Relaxed crystal structures

LiTa6O15 (Pmc21), relaxed in r2SCAN:
{"group": "Pmc2_1", "cell": {"a": 3.861, "b": 8.984, "c": 16.851}, "sites": [["Li", "2a", 0, 0.1542, 0], ["Ta", "2b", 0.5, 0.0487, 0.1154], ["Ta", "2b", 0.5, 0.1843, 0.8047], ["Ta", "2b", 0.5, 0.1866, 0.422], ["Ta", "2b", 0.5, 0.3157, 0.6113], ["Ta", "2b", 0.5, 0.3967, 0.9923], ["Ta", "2b", 0.5, 0.3992, 0.2313], ["O", "2a", 0, 0.0525, 0.105], ["O", "2a", 0, 0.1776, 0.7988], ["O", "2a", 0, 0.1883, 0.4221], ["O", "2a", 0, 0.315, 0.6136], ["O", "2a", 0, 0.3769, 0.9984], ["O", "2b", 0.5, 0.0041, 0.8685], ["O", "2b", 0.5, 0.1278, 0.6865], ["O", "2b", 0.5, 0.1299, 0.5371], ["O", "2b", 0.5, 0.1807, 0.0234], ["O", "2b", 0.5, 0.1987, 0.1951], ["O", "2b", 0.5, 0.3353, 0.8845], ["O", "2b", 0.5, 0.3386, 0.3364], ["O", "2b", 0.5, 0.3861, 0.4933], ["O", "2b", 0.5, 0.3862, 0.7319], ["O", "2b", 0.5, 0.4526, 0.1142]]}

LiCaNi2As2 (P-3m1), relaxed in r2SCAN:
{"group": "P-3m1", "cell": {"a": 4.038, "c": 6.69}, "sites": [["Li", "1a", 0, 0, 0], ["Ca", "1b", 0, 0, 0.5], ["Ni", "2d", "1/3", "2/3", 0.1482], ["As", "2d", "1/3", "2/3", 0.7882]]}

LiScNiSn (F-43m), relaxed in r2SCAN:
{"group": "F-43m", "cell": {"a": 6.289}, "sites": [["Li", "4a", 0, 0, 0], ["Sc", "4c", 0.25, 0.25, 0.25], ["Ni", "4b", 0.5, 0.5, 0.5], ["Sn", "4d", 0.75, 0.75, 0.75]]}

LiCr2B6 (P6/mmm), relaxed in r2SCAN:
{"group": "P6/mmm", "cell": {"a": 5.137, "c": 3.091}, "sites": [["Li", "1a", 0, 0, 0], ["Cr", "2c", "1/3", "2/3", 0], ["B", "6k", 0.3338, 0, 0.5]]}

LiCr2B6 (P6/mmm), relaxed in PBEsol:
{"group": "P6/mmm", "cell": {"a": 5.129, "c": 2.936}, "sites": [["Li", "1a", 0, 0, 0], ["Cr", "2c", "1/3", "2/3", 0], ["B", "6k", 0.3334, 0, 0.5]]}

Li6ZnGa2 (R-3m), relaxed in r2SCAN:
{"group": "R-3m", "cell": {"a": 7.718, "c": 7.83}, "sites": [["Li", "18f", 0.331, 0, 0], ["Zn", "3b", 0, 0, 0.5], ["Ga", "6c", 0, 0, 0.1707]]}

Li6ZnGa2 (Cmcm), relaxed in r2SCAN:
{"group": "Cmcm", "cell": {"a": 4.524, "b": 9.324, "c": 13.089}, "sites": [["Zn", "4c", 0, 0.0697, 0.25], ["Ga", "8f", 0, 0.9256, 0.0832], ["Li", "4c", 0, 0.4196, 0.25], ["Li", "4c", 0, 0.7585, 0.25], ["Li", "8f", 0, 0.5891, 0.079], ["Li", "8f", 0, 0.24, 0.0865]]}

LiNi2Cu3 (R-3m), relaxed in r2SCAN:
{"group": "R-3m", "cell": {"a": 4.971, "c": 18.521}, "sites": [["Li", "6c", 0, 0, 0.224], ["Ni", "3a", 0, 0, 0], ["Ni", "9e", 0.5, 0, 0], ["Cu", "18h", 0.1661, 0.8339, 0.5567]]}
